Relaxed point defects in ZrSn3O8 (Pmn21)

Each is one defect in a periodic cell, named by the atoms that it adds and removes. Nearby atoms may have rearranged, and its site needn't be the most stable one. Unless it was free, the lattice is the bulk crystal's, which may come from another functional.

Sn in place of one O atom (O95Sn37Zr12, charge +5, atomic moments summing to 0.7 μB), loosely relaxed in r2SCAN:
144
Lattice="0 0 9.5778 9.6436 0 0 0 19.1581 0" pbc="T T T"
Sn 0.001 6.121 0.009
Sn 3.233 6.091 0.016
Sn 6.413 6.091 0.016
Sn 0.002 10.762 0.016
Sn 3.216 10.754 0.017
Sn 6.431 10.754 0.017
Sn 0.002 15.385 0.004
Zr 3.232 1.227 0.06
Zr 6.415 1.225 0.06
O 1.613 5.115 0.905
O 8.033 5.115 0.905
O 4.824 14.51 0.908
O 4.823 0.329 0.998
O 1.389 0.352 0.977
O 8.256 0.352 0.977
O 4.822 5.096 0.956
O 1.603 9.862 0.956
O 4.823 9.859 0.956
O 8.043 9.862 0.956
O 1.631 14.721 1.072
O 8.017 14.723 1.074
O 0.001 2.725 1.426
O 0.001 12.293 1.418
O 3.414 16.941 1.36
O 6.232 16.941 1.36
O 0.002 17.006 1.416
O 3.164 2.695 1.545
O 6.482 2.695 1.545
O 0.001 7.482 1.497
O 3.213 7.48 1.492
O 6.433 7.48 1.492
O 3.203 12.239 1.454
O 6.444 12.24 1.453
Zr 1.777 17.527 2.204
Zr 7.87 17.524 2.203
Sn 0 0.991 2.448
Sn 4.824 3.674 2.404
Sn 1.636 3.801 2.417
Sn 8.01 3.802 2.416
Sn 1.612 8.42 2.407
Sn 4.823 8.411 2.408
Sn 8.034 8.42 2.407
Sn 1.614 13.1 2.417
Sn 4.824 13.09 2.406
Sn 8.033 13.101 2.418
Zr 4.824 18.014 2.547
O 3.054 18.838 3.218
O 6.594 18.836 3.218
O 3.217 9.296 3.345
O 6.43 9.296 3.345
O 0.002 14.049 3.331
O 3.224 14.072 3.318
O 6.424 14.072 3.319
O 3.228 4.499 3.438
O 6.419 4.5 3.438
O 0.002 4.566 3.354
O 0.001 9.283 3.354
O 4.824 2.082 3.746
O 1.366 2.006 3.772
O 8.28 2.006 3.772
O 1.623 6.911 3.833
O 4.823 6.916 3.844
O 8.022 6.911 3.834
O 1.606 11.672 3.865
O 4.823 11.671 3.864
O 8.04 11.672 3.865
O 1.596 16.432 3.87
O 8.052 16.432 3.871
O 4.824 16.467 3.909
Zr 3.217 1.237 4.737
Zr 6.429 1.235 4.738
Sn 0.001 6.115 4.788
Sn 3.227 6.069 4.815
Sn 6.418 6.069 4.815
Sn 0.001 10.741 4.788
Sn 3.217 10.741 4.788
Sn 6.428 10.741 4.788
Sn 0.002 15.406 4.822
Sn 3.235 15.431 4.825
Sn 6.411 15.431 4.825
Zr 0.002 1.186 5.394
O 4.823 0.255 5.612
O 1.679 0.18 5.68
O 7.969 0.178 5.679
O 1.58 5.094 5.691
O 4.823 5.083 5.719
O 8.065 5.094 5.691
O 1.606 9.85 5.727
O 4.823 9.842 5.724
O 8.039 9.85 5.727
O 1.62 14.591 5.768
O 4.823 14.551 5.754
O 8.027 14.591 5.768
O 3.167 2.721 6.206
O 6.479 2.72 6.206
O 0.001 12.22 6.224
O 3.215 12.198 6.234
O 6.43 12.199 6.234
O 0.002 16.927 6.224
O 3.251 16.964 6.228
O 6.396 16.963 6.228
O 0.001 7.486 6.278
O 3.214 7.472 6.283
O 6.431 7.472 6.283
O 0.001 2.674 6.622
Sn 4.823 3.636 7.16
Sn 1.61 8.429 7.197
Sn 4.823 8.423 7.197
Sn 8.036 8.429 7.197
Sn 1.608 13.055 7.168
Sn 4.823 13.056 7.176
Sn 8.038 13.055 7.168
Zr 1.656 17.761 7.166
Zr 7.99 17.761 7.165
Zr 4.823 17.938 7.245
Sn 1.676 3.845 7.251
Sn 7.97 3.845 7.251
O 0.002 19.048 7.79
O 3.293 4.606 8.145
O 6.353 4.606 8.145
O 0.001 9.302 8.145
O 3.215 9.316 8.131
O 6.431 9.316 8.131
O 0.002 14.025 8.108
O 3.198 14.02 8.079
O 6.449 14.02 8.079
O 0.001 4.583 8.204
O 3.168 18.836 8.173
O 6.479 18.838 8.172
O 4.823 2.135 8.634
O 1.747 2.269 8.611
O 7.898 2.269 8.611
O 1.62 6.93 8.627
O 8.025 6.93 8.627
O 4.824 16.377 8.59
O 4.823 6.982 8.678
O 1.607 11.674 8.661
O 4.823 11.678 8.669
O 8.039 11.673 8.661
O 1.598 16.448 8.738
O 8.05 16.449 8.739
Zr 0.001 1.423 9.054
Sn 3.253 15.389 9.537
Sn 6.395 15.389 9.537
